Relaxed structures from a DFT study of WBr2 adsorbed on W(110)

They can include metastable forms and reference structures, such as a clean host or a free molecule. Learned potentials proposed many of the starting structures, and made any amorphous part.

A slab (Br2W65), relaxed in rev-vdW-DF2 with the first 32 atoms held:
67
Lattice="10.9878 0 0 -3.6626 10.3594 0 0 0 22.5" pbc="T T F"
W 0 0 6
W 2.747 0 6
W 5.494 0 6
W 8.241 0 6
W -0.916 2.59 6
W 1.831 2.59 6
W 4.578 2.59 6
W 7.325 2.59 6
W -1.831 5.18 6
W 0.916 5.18 6
W 3.663 5.18 6
W 6.41 5.18 6
W -2.747 7.769 6
W 0 7.769 6
W 2.747 7.769 6
W 5.494 7.769 6
W 0.916 1.295 8.243
W 3.663 1.295 8.243
W 6.41 1.295 8.243
W 9.156 1.295 8.243
W 0 3.885 8.243
W 2.747 3.885 8.243
W 5.494 3.885 8.243
W 8.241 3.885 8.243
W -0.916 6.475 8.243
W 1.831 6.475 8.243
W 4.578 6.475 8.243
W 7.325 6.475 8.243
W -1.831 9.064 8.243
W 0.916 9.064 8.243
W 3.663 9.064 8.243
W 6.41 9.064 8.243
W 0.014 0.019 10.456
W 1.831 2.59 10.496
W 4.583 2.587 10.492
W 7.325 2.59 10.488
W 10.067 2.593 10.492
W 0.911 5.184 10.492
W 3.649 5.16 10.456
W 6.401 5.184 10.496
W 9.147 5.186 10.492
W 0 7.77 10.488
W 2.753 7.763 10.496
W 5.494 7.77 10.487
W 8.234 7.777 10.496
W -0.912 10.355 10.492
W 1.84 10.353 10.492
W 4.587 10.356 10.496
W 0.915 1.295 12.639
W 2.747 3.885 12.639
W 3.665 1.293 12.662
W 6.409 1.297 12.65
W 9.158 1.314 12.652
W -0.003 3.887 12.662
W 5.492 3.866 12.652
W 8.24 3.883 12.651
W -0.914 6.476 12.651
W 1.814 6.467 12.652
W 4.569 6.462 12.691
W -1.814 9.072 12.652
W 0.914 9.064 12.651
W 6.419 9.078 12.692
W 7.346 6.46 12.752
W 3.641 9.08 12.752
W 5.493 7.77 14.644
Br 7.416 6.411 15.487
Br 3.571 9.129 15.486

A slab (Br2W65), relaxed in rev-vdW-DF2 with the first 32 atoms held:
67
Lattice="10.9878 0 0 -3.6626 10.3594 0 0 0 22.5" pbc="T T F"
W 0 0 6
W 2.747 0 6
W 5.494 0 6
W 8.241 0 6
W -0.916 2.59 6
W 1.831 2.59 6
W 4.578 2.59 6
W 7.325 2.59 6
W -1.831 5.18 6
W 0.916 5.18 6
W 3.663 5.18 6
W 6.41 5.18 6
W -2.747 7.769 6
W 0 7.769 6
W 2.747 7.769 6
W 5.494 7.769 6
W 0.916 1.295 8.243
W 3.663 1.295 8.243
W 6.41 1.295 8.243
W 9.156 1.295 8.243
W 0 3.885 8.243
W 2.747 3.885 8.243
W 5.494 3.885 8.243
W 8.241 3.885 8.243
W -0.916 6.475 8.243
W 1.831 6.475 8.243
W 4.578 6.475 8.243
W 7.325 6.475 8.243
W -1.831 9.064 8.243
W 0.916 9.064 8.243
W 3.663 9.064 8.243
W 6.41 9.064 8.243
W 2.751 0.001 10.489
W 5.518 0.007 10.485
W 8.255 0.026 10.458
W -0.907 2.597 10.495
W 1.838 2.591 10.491
W 4.586 2.584 10.501
W 7.32 2.595 10.495
W 0.921 5.175 10.496
W 3.654 5.186 10.501
W 6.402 5.179 10.491
W 9.148 5.172 10.495
W -0.014 7.744 10.458
W 2.722 7.762 10.485
W 5.489 7.768 10.489
W 8.235 7.772 10.483
W -3.657 10.357 10.483
W 9.169 1.291 12.629
W -0.928 6.479 12.629
W 0.916 1.292 12.662
W 3.622 1.296 12.666
W 0.004 3.887 12.652
W 2.751 3.88 12.656
W 5.489 3.89 12.655
W 8.236 3.882 12.652
W 4.618 6.473 12.666
W 7.324 6.477 12.662
W -1.869 9.066 12.67
W 0.84 9.063 12.66
W 3.737 9.066 12.662
W 6.447 9.063 12.67
W 6.399 1.273 12.759
W 1.842 6.497 12.759
W 2.288 9.066 14.663
Br 6.171 1.077 15.485
Br 2.067 6.697 15.487

A slab (Br2W65), relaxed in rev-vdW-DF2 with the first 32 atoms held:
67
Lattice="10.9878 0 0 -3.6626 10.3594 0 0 0 22.5" pbc="T T F"
W 0 0 6
W 2.747 0 6
W 5.494 0 6
W 8.241 0 6
W -0.916 2.59 6
W 1.831 2.59 6
W 4.578 2.59 6
W 7.325 2.59 6
W -1.831 5.18 6
W 0.916 5.18 6
W 3.663 5.18 6
W 6.41 5.18 6
W -2.747 7.769 6
W 0 7.769 6
W 2.747 7.769 6
W 5.494 7.769 6
W 0.916 1.295 8.243
W 3.663 1.295 8.243
W 6.41 1.295 8.243
W 9.156 1.295 8.243
W 0 3.885 8.243
W 2.747 3.885 8.243
W 5.494 3.885 8.243
W 8.241 3.885 8.243
W -0.916 6.475 8.243
W 1.831 6.475 8.243
W 4.578 6.475 8.243
W 7.325 6.475 8.243
W -1.831 9.064 8.243
W 0.916 9.064 8.243
W 3.663 9.064 8.243
W 6.41 9.064 8.243
W 2.74 -0.001 10.491
W 10.979 0.006 10.501
W 1.827 2.588 10.489
W 4.573 2.592 10.483
W 7.311 2.564 10.458
W 10.048 2.583 10.485
W -1.808 5.187 10.485
W 0.929 5.205 10.458
W 3.668 5.177 10.483
W 6.413 5.181 10.489
W -2.739 7.763 10.501
W -0.005 7.774 10.495
W 2.755 7.777 10.495
W 5.501 7.77 10.491
W 1.822 10.352 10.495
W 4.583 10.354 10.495
W 6.397 1.299 12.629
W 1.843 6.47 12.629
W 0.955 1.293 12.666
W 3.662 1.297 12.662
W 0.075 3.886 12.66
W 2.784 3.882 12.67
W 5.455 3.886 12.67
W 8.165 3.883 12.662
W 4.578 6.472 12.662
W 7.285 6.476 12.666
W -1.836 9.069 12.656
W 0.911 9.062 12.652
W 3.667 9.067 12.652
W 6.414 9.058 12.655
W 9.167 1.317 12.758
W -0.927 6.452 12.759
W -1.372 3.884 14.663
Br 9.396 1.514 15.486
Br -1.152 6.253 15.487

A slab (Br2W65), relaxed in rev-vdW-DF2 with the first 32 atoms held:
67
Lattice="10.9878 0 0 -3.6626 10.3594 0 0 0 22.5" pbc="T T F"
W 0 0 6
W 2.747 0 6
W 5.494 0 6
W 8.241 0 6
W -0.916 2.59 6
W 1.831 2.59 6
W 4.578 2.59 6
W 7.325 2.59 6
W -1.831 5.18 6
W 0.916 5.18 6
W 3.663 5.18 6
W 6.41 5.18 6
W -2.747 7.769 6
W 0 7.769 6
W 2.747 7.769 6
W 5.494 7.769 6
W 0.916 1.295 8.243
W 3.663 1.295 8.243
W 6.41 1.295 8.243
W 9.156 1.295 8.243
W 0 3.885 8.243
W 2.747 3.885 8.243
W 5.494 3.885 8.243
W 8.241 3.885 8.243
W -0.916 6.475 8.243
W 1.831 6.475 8.243
W 4.578 6.475 8.243
W 7.325 6.475 8.243
W -1.831 9.064 8.243
W 0.916 9.064 8.243
W 3.663 9.064 8.243
W 6.41 9.064 8.243
W 0.014 0.026 10.458
W 5.498 0.001 10.489
W 8.265 0.007 10.485
W 1.84 2.597 10.495
W 4.585 2.591 10.491
W 7.333 2.583 10.501
W 10.067 2.595 10.495
W 0.907 5.172 10.495
W 3.668 5.175 10.495
W 6.401 5.186 10.501
W 9.149 5.179 10.491
W 2.733 7.744 10.458
W -0.005 7.772 10.483
W 5.47 7.763 10.485
W 8.236 7.768 10.489
W -0.91 10.357 10.483
W 0.928 1.291 12.629
W 1.819 6.479 12.629
W 3.664 1.292 12.662
W 6.37 1.296 12.666
W -0.004 3.883 12.652
W 2.751 3.887 12.652
W 5.499 3.88 12.655
W 8.236 3.89 12.655
W -0.916 6.477 12.662
W 7.365 6.473 12.666
W -1.793 9.063 12.67
W 0.878 9.066 12.67
W 3.587 9.063 12.661
W 6.485 9.066 12.662
W 9.144 1.273 12.759
W 4.589 6.497 12.76
W 5.035 9.067 14.663
Br 8.928 1.077 15.486
Br 4.816 6.697 15.486
